Relaxed structures: Pnma HfSi(110) on Fd-3m C(100)

1 cell of HfSi(110) on 6 of C(100), with [001] along [011]; the film is strained by −3.4% and −3.5% in the plane and +2.0% along its normal. The learned potential PET-MAD placed the film on the substrate, for up to three pairs of terminations. DFT then relaxed up to 6 Å on each side of the interface, with the rest of the substrate held and the rest of the film rigid, and the same atoms of each slab alone.

The interface (96 C, 12 H, 14 Hf and 14 Si atoms), relaxed in r2SCAN+rVV10:
136
Lattice="5.0329 0 0 0 7.5494 0 0 0 40.32" pbc="T T F"
H 2.271 1.26 6.95
H 4.787 1.26 6.95
H 2.271 3.776 6.95
H 4.787 3.776 6.95
H 2.271 6.293 6.95
H 4.787 6.293 6.95
H 1.155 1.255 7.715
H 3.671 1.255 7.715
H 1.155 3.772 7.715
H 3.671 3.772 7.715
H 1.155 6.288 7.715
H 3.671 6.288 7.715
C 0.148 1.259 7.967
C 2.665 1.259 7.967
C 0.148 3.775 7.967
C 2.665 3.775 7.967
C 0.148 6.292 7.967
C 2.665 6.292 7.967
C 2.511 0.001 8.802
C 5.028 0.001 8.802
C 2.511 2.517 8.802
C 5.028 2.517 8.802
C 2.511 5.034 8.802
C 5.028 5.034 8.802
C 1.256 0 9.701
C 3.773 0 9.701
C 1.256 2.517 9.701
C 3.773 2.517 9.701
C 1.256 5.033 9.701
C 3.773 5.033 9.701
C 1.259 1.258 10.584
C 3.775 1.258 10.584
C 1.259 3.775 10.584
C 3.775 3.775 10.584
C 1.259 6.291 10.584
C 3.775 6.291 10.584
C 0 1.258 11.472
C 2.516 1.258 11.472
C 0 3.774 11.472
C 2.516 3.774 11.472
C 0 6.291 11.472
C 2.516 6.291 11.472
C 0 0 12.358
C 2.517 0 12.358
C 0 2.517 12.358
C 2.517 2.517 12.358
C 0 5.033 12.358
C 2.517 5.033 12.358
C 1.258 0 13.248
C 3.775 0 13.248
C 1.258 2.517 13.248
C 3.775 2.517 13.248
C 1.258 5.033 13.248
C 3.775 5.033 13.248
C 1.258 1.258 14.138
C 3.775 1.258 14.138
C 1.258 3.775 14.138
C 3.775 3.775 14.138
C 1.258 6.291 14.138
C 3.775 6.291 14.138
C 0 1.258 15.027
C 2.517 1.258 15.027
C 0 3.775 15.027
C 2.517 3.775 15.027
C 0 6.291 15.027
C 2.517 6.291 15.027
C 0 0 15.917
C 2.517 0 15.917
C 0 2.517 15.917
C 2.517 2.517 15.917
C 0 5.033 15.917
C 2.517 5.033 15.917
C 1.258 0 16.807
C 3.775 0 16.807
C 1.258 2.517 16.807
C 3.775 2.517 16.807
C 1.258 5.033 16.807
C 3.775 5.033 16.807
C 1.265 1.265 17.706
C 3.766 1.264 17.703
C 1.266 3.766 17.7
C 3.767 3.766 17.699
C 1.262 6.294 17.691
C 3.762 6.293 17.687
C 0 3.763 18.548
C 5.024 6.297 18.527
C 5.03 1.266 18.55
C 2.518 3.763 18.639
C 2.516 6.295 18.622
C 2.518 1.263 18.651
C 5.026 0.009 19.378
C 0.012 2.509 19.438
C 5.016 5.032 19.36
C 2.505 5.034 19.524
C 2.532 2.512 19.605
C 2.521 7.548 19.56
C 1.145 5.037 20.336
C 3.846 5.045 20.341
C 1.164 7.54 20.347
C 3.868 0.012 20.388
C 1.2 2.508 20.44
C 3.877 2.504 20.46
C 0.897 1.201 21.233
C 0.877 3.804 21.213
C 4.152 3.812 21.203
C 0.791 6.301 21.168
C 4.173 6.298 21.166
C 4.264 1.234 21.288
Hf 2.36 5.215 22.498
Si 2.024 0.527 22.866
Si 4.971 4.14 22.964
Hf 4.639 6.956 23.346
Hf 3.442 2.325 24.165
Si 0.862 1.611 24.537
Si 3.447 4.874 24.819
Hf 0.982 4.126 25.34
Hf 2.244 7.05 25.68
Si 4.802 6.317 26.135
Si 2.271 2 26.509
Hf 4.753 1.247 26.946
Hf 3.47 4.189 27.411
Si 0.891 3.397 27.897
Si 3.416 6.702 28.16
Hf 0.957 5.929 28.596
Hf 2.242 1.303 29.107
Si 4.795 0.531 29.547
Si 2.295 3.815 29.787
Hf 4.752 3.032 30.297
Hf 3.501 5.948 30.752
Si 0.948 5.179 31.183
Si 3.455 0.874 31.623
Hf 0.971 0.122 31.895
Hf 2.234 3.075 32.349
Si 4.808 2.224 33.041
Si 2.207 5.63 33.245
Hf 4.716 4.787 33.411

The strained slab of Pnma HfSi(110) alone (14 Hf and 14 Si atoms), relaxed in r2SCAN+rVV10:
28
Lattice="5.0329 0 0 0 7.5494 0 0 0 24" pbc="T T F"
Hf 2.228 5.288 6.58
Si 4.746 4.444 6.731
Si 2.336 0.284 6.948
Hf 4.766 6.989 7.647
Hf 3.508 2.412 8.082
Si 0.953 1.648 8.366
Si 3.476 4.904 8.816
Hf 0.991 4.134 9.237
Hf 2.261 7.066 9.716
Si 4.822 6.282 10.204
Si 2.289 2.02 10.45
Hf 4.777 1.248 10.908
Hf 3.476 4.18 11.394
Si 0.907 3.399 11.859
Si 3.43 6.701 12.144
Hf 0.97 5.928 12.58
Hf 2.256 1.301 13.091
Si 4.809 0.53 13.531
Si 2.309 3.813 13.771
Hf 4.765 3.031 14.281
Hf 3.515 5.947 14.736
Si 0.962 5.178 15.167
Si 3.468 0.872 15.607
Hf 0.984 0.121 15.879
Hf 2.248 3.074 16.333
Si 4.821 2.222 17.026
Si 2.221 5.629 17.23
Hf 4.729 4.785 17.395

The interface (96 C, 12 H, 14 Hf and 14 Si atoms), relaxed in r2SCAN+rVV10:
136
Lattice="5.0329 0 0 0 7.5494 0 0 0 40.32" pbc="T T F"
H 2.271 1.26 6.666
H 4.787 1.26 6.666
H 2.271 3.776 6.666
H 4.787 3.776 6.666
H 2.271 6.293 6.666
H 4.787 6.293 6.666
H 1.155 1.255 7.431
H 3.671 1.255 7.431
H 1.155 3.772 7.431
H 3.671 3.772 7.431
H 1.155 6.288 7.431
H 3.671 6.288 7.431
C 0.148 1.259 7.684
C 2.665 1.259 7.684
C 0.148 3.775 7.684
C 2.665 3.775 7.684
C 0.148 6.292 7.684
C 2.665 6.292 7.684
C 2.511 0.001 8.518
C 5.028 0.001 8.518
C 2.511 2.517 8.518
C 5.028 2.517 8.518
C 2.511 5.034 8.518
C 5.028 5.034 8.518
C 1.256 0 9.418
C 3.773 0 9.418
C 1.256 2.517 9.418
C 3.773 2.517 9.418
C 1.256 5.033 9.418
C 3.773 5.033 9.418
C 1.259 1.258 10.301
C 3.775 1.258 10.301
C 1.259 3.775 10.301
C 3.775 3.775 10.301
C 1.259 6.291 10.301
C 3.775 6.291 10.301
C 0 1.258 11.189
C 2.516 1.258 11.189
C 0 3.774 11.189
C 2.516 3.774 11.189
C 0 6.291 11.189
C 2.516 6.291 11.189
C 0 0 12.075
C 2.517 0 12.075
C 0 2.517 12.075
C 2.517 2.517 12.075
C 0 5.033 12.075
C 2.517 5.033 12.075
C 1.258 0 12.964
C 3.775 0 12.964
C 1.258 2.517 12.964
C 3.775 2.517 12.964
C 1.258 5.033 12.964
C 3.775 5.033 12.964
C 1.258 1.258 13.854
C 3.775 1.258 13.854
C 1.258 3.775 13.854
C 3.775 3.775 13.854
C 1.258 6.291 13.854
C 3.775 6.291 13.854
C 0 1.258 14.744
C 2.517 1.258 14.744
C 0 3.775 14.744
C 2.517 3.775 14.744
C 0 6.291 14.744
C 2.517 6.291 14.744
C 0 0 15.633
C 2.517 0 15.633
C 0 2.517 15.633
C 2.517 2.517 15.633
C 0 5.033 15.633
C 2.517 5.033 15.633
C 1.258 0 16.523
C 3.775 0 16.523
C 1.258 2.517 16.523
C 3.775 2.517 16.523
C 1.258 5.033 16.523
C 3.775 5.033 16.523
C 1.264 1.263 17.401
C 3.763 1.262 17.402
C 1.265 3.776 17.419
C 3.766 3.777 17.422
C 1.266 6.283 17.412
C 3.766 6.286 17.412
C 5.029 1.258 18.248
C 2.514 1.259 18.332
C 0 3.772 18.281
C 2.517 6.273 18.341
C 5.031 6.291 18.263
C 2.515 3.788 18.357
C 0.004 0.027 19.103
C 5.032 2.476 19.127
C 0.005 5.042 19.13
C 2.512 7.518 19.211
C 2.511 2.546 19.253
C 2.514 5.033 19.322
C 3.827 7.532 20.04
C 1.198 2.509 20.097
C 3.825 2.499 20.131
C 1.174 5.058 20.142
C 1.21 7.547 20.061
C 3.857 5.038 20.168
C 3.838 1.213 20.898
C 1.181 1.25 20.922
C 0.802 3.775 20.892
C 4.31 3.754 20.878
C 0.816 6.336 20.908
C 4.217 6.32 20.911
Si 2.469 0.975 22.293
Hf 4.929 0.13 22.566
Hf 1.1 3.266 23.053
Si 3.688 2.555 23.512
Si 1.292 5.736 23.759
Hf 3.708 4.994 24.383
Hf 2.43 0.337 24.835
Si 4.917 7.111 25.249
Si 2.347 2.892 25.532
Hf 4.919 2.096 25.962
Hf 1.173 5.042 26.506
Si 3.74 4.237 26.952
Si 1.216 0.011 27.231
Hf 3.689 6.77 27.664
Hf 2.387 2.167 28.182
Si 4.851 1.379 28.624
Si 2.332 4.688 28.882
Hf 4.906 3.9 29.369
Hf 1.149 6.829 29.868
Si 3.7 6.047 30.289
Si 1.188 1.797 30.555
Hf 3.654 1.007 31.024
Hf 2.394 3.924 31.441
Si 4.868 3.133 32.089
Si 2.404 6.368 32.42
Hf 4.947 5.671 32.592
Hf 1.18 1.021 33.074
Si 3.699 0.304 33.735

The strained slab of Pnma HfSi(110) alone (14 Hf and 14 Si atoms), relaxed in r2SCAN+rVV10:
28
Lattice="5.0329 0 0 0 7.5494 0 0 0 25.6" pbc="T T F"
Si 2.397 1.021 6.998
Hf 4.923 0.3 7.653
Hf 1.154 3.176 8.121
Si 3.707 2.508 8.273
Si 1.238 5.71 8.622
Hf 3.707 4.925 9.282
Hf 2.426 0.313 9.682
Si 4.887 7.068 10.154
Si 2.378 2.82 10.425
Hf 4.923 2.039 10.861
Hf 1.175 4.973 11.345
Si 3.746 4.182 11.844
Si 1.229 7.491 12.094
Hf 3.693 6.71 12.538
Hf 2.385 2.106 13.051
Si 4.848 1.318 13.493
Si 2.33 4.628 13.751
Hf 4.904 3.839 14.238
Hf 1.147 6.768 14.737
Si 3.698 5.987 15.158
Si 1.186 1.736 15.424
Hf 3.651 0.946 15.893
Hf 2.392 3.863 16.31
Si 4.866 3.072 16.958
Si 2.401 6.307 17.289
Hf 4.944 5.611 17.461
Hf 1.178 0.961 17.943
Si 3.696 0.243 18.604
